Relaxed structures: I4/mmm Ba3In2O6(001) on P63/mmc LaSeF(10-10)

2 cells of Ba3In2O6(001) on 1 of LaSeF(10-10), with [010] along [1-210]; the film is strained by +0.3% and −2.3% in the plane and +0.9% along its normal. The learned potential PET-MAD placed the film on the substrate, for up to three pairs of terminations. DFT then relaxed up to 6 Å on each side of the interface, with the rest of the substrate held and the rest of the film rigid, and the same atoms of each slab alone.

The interface (18 Ba, 10 F, 12 In, 10 La, 36 O and 10 Se atoms), relaxed in r2SCAN+rVV10:
96
Lattice="4.2054 0 0 0 8.193 0 0 0 64" pbc="T T F"
F 0 2.047 6.593
La 2.102 2.048 7.804
Se 0.001 4.127 8.96
Se 0 8.161 8.961
F 2.104 2.046 10.163
La 2.102 6.142 10.155
La 0.001 2.049 11.371
F 0.001 6.142 11.396
Se 2.099 4.101 12.595
Se 2.099 8.185 12.594
F 0 2.048 13.809
La 0 6.145 13.809
La 2.103 2.048 15.023
F 2.103 6.145 15.023
Se 0 0 16.237
Se 0 4.096 16.237
F 2.103 2.048 17.451
La 2.103 6.145 17.451
La 0 2.048 18.665
F 0 6.145 18.665
Se 2.101 0.013 19.876
Se 2.101 4.098 19.891
F 4.203 2.019 21.084
La 4.201 6.156 21.095
La 2.1 2.088 22.319
F 2.097 6.221 22.258
Se 4.2 4.033 23.52
Se 4.198 0.141 23.677
La 2.092 6.221 24.693
F 4.194 5.953 25.765
O 2.09 6.856 26.926
Ba 4.192 0.29 27.232
O 2.088 2.338 27.206
Ba 4.192 4.025 27.443
In 2.088 6.407 28.988
In 2.088 2.221 29.268
O 4.19 6.339 29.255
O 2.087 4.353 29.532
O 4.19 2.271 29.636
O 2.087 0.182 29.728
Ba 4.189 0.18 31.377
Ba 4.189 4.361 31.352
O 2.085 0.22 33.135
O 2.085 4.317 33.135
O 4.187 2.269 33.229
O 4.187 6.365 33.229
In 2.085 2.269 33.593
In 2.085 6.365 33.593
Ba 4.187 0.22 35.351
Ba 4.187 4.317 35.351
O 2.085 2.269 35.683
O 2.085 6.365 35.683
O 4.187 0.221 37.915
O 4.187 4.317 37.915
Ba 2.085 2.269 38.247
Ba 2.085 6.365 38.247
In 4.187 0.22 40.005
In 4.187 4.317 40.005
O 2.085 0.221 40.37
O 2.085 4.317 40.37
O 4.187 2.269 40.462
O 4.187 6.365 40.462
Ba 2.084 2.268 42.235
Ba 2.084 6.365 42.235
O 4.187 2.269 44.007
O 4.187 6.365 44.007
O 2.085 0.22 44.1
O 2.085 4.317 44.1
In 4.187 0.22 44.465
In 4.187 4.317 44.465
Ba 2.085 2.269 46.222
Ba 2.085 6.365 46.222
O 4.187 0.221 46.554
O 4.187 4.317 46.554
O 2.084 2.269 48.786
O 2.084 6.365 48.786
Ba 4.187 0.22 49.118
Ba 4.187 4.317 49.118
In 2.085 2.269 50.876
In 2.085 6.365 50.876
O 4.187 2.269 51.241
O 4.187 6.365 51.241
O 2.084 0.22 51.334
O 2.084 4.317 51.334
Ba 4.186 0.219 53.111
Ba 4.186 4.316 53.111
O 2.084 0.221 54.867
O 2.084 4.318 54.867
O 4.187 2.268 54.997
O 4.187 6.365 54.997
In 2.085 2.27 55.347
In 2.085 6.367 55.347
Ba 4.189 0.218 57.103
Ba 4.189 4.315 57.103
O 2.081 2.274 57.412
O 2.081 6.37 57.412

The strained slab of I4/mmm Ba3In2O6(001) alone (18 Ba, 12 In and 36 O atoms), relaxed in r2SCAN+rVV10:
66
Lattice="4.2054 0 0 0 8.193 0 0 0 44.8" pbc="T T F"
O 2.073 2.388 7.223
O 2.073 6.487 7.221
Ba 4.183 0.158 7.524
Ba 4.185 4.256 7.528
In 2.079 2.268 9.288
In 2.079 6.367 9.285
O 4.181 2.275 9.637
O 4.181 6.37 9.626
O 2.079 0.227 9.78
O 2.078 4.324 9.775
Ba 4.181 0.226 11.524
Ba 4.18 4.321 11.524
O 2.078 0.226 13.302
O 2.078 4.322 13.302
O 4.18 2.274 13.395
O 4.18 6.37 13.395
In 2.078 2.274 13.759
In 2.078 6.37 13.759
Ba 4.18 0.226 15.517
Ba 4.18 4.322 15.517
O 2.078 2.274 15.849
O 2.078 6.371 15.849
O 4.18 0.226 18.081
O 4.18 4.322 18.081
Ba 2.078 2.274 18.414
Ba 2.078 6.37 18.414
In 4.18 0.226 20.171
In 4.18 4.322 20.171
O 2.078 0.226 20.536
O 2.078 4.322 20.536
O 4.18 2.274 20.629
O 4.18 6.37 20.629
Ba 2.077 2.274 22.401
Ba 2.077 6.37 22.401
O 4.18 2.274 24.173
O 4.18 6.37 24.173
O 2.078 0.226 24.267
O 2.078 4.322 24.267
In 4.18 0.226 24.631
In 4.18 4.322 24.631
Ba 2.078 2.274 26.389
Ba 2.078 6.37 26.389
O 4.18 0.226 26.721
O 4.18 4.322 26.721
O 2.077 2.274 28.953
O 2.077 6.37 28.953
Ba 4.18 0.226 29.285
Ba 4.18 4.322 29.285
In 2.078 2.274 31.043
In 2.078 6.37 31.043
O 4.18 2.274 31.408
O 4.18 6.37 31.408
O 2.077 0.226 31.5
O 2.077 4.322 31.5
Ba 4.179 0.224 33.278
Ba 4.179 4.321 33.278
O 2.077 0.226 35.033
O 2.077 4.323 35.033
O 4.18 2.273 35.164
O 4.18 6.37 35.164
In 2.078 2.275 35.514
In 2.078 6.372 35.514
Ba 4.182 0.223 37.27
Ba 4.182 4.32 37.27
O 2.074 2.279 37.579
O 2.074 6.376 37.579
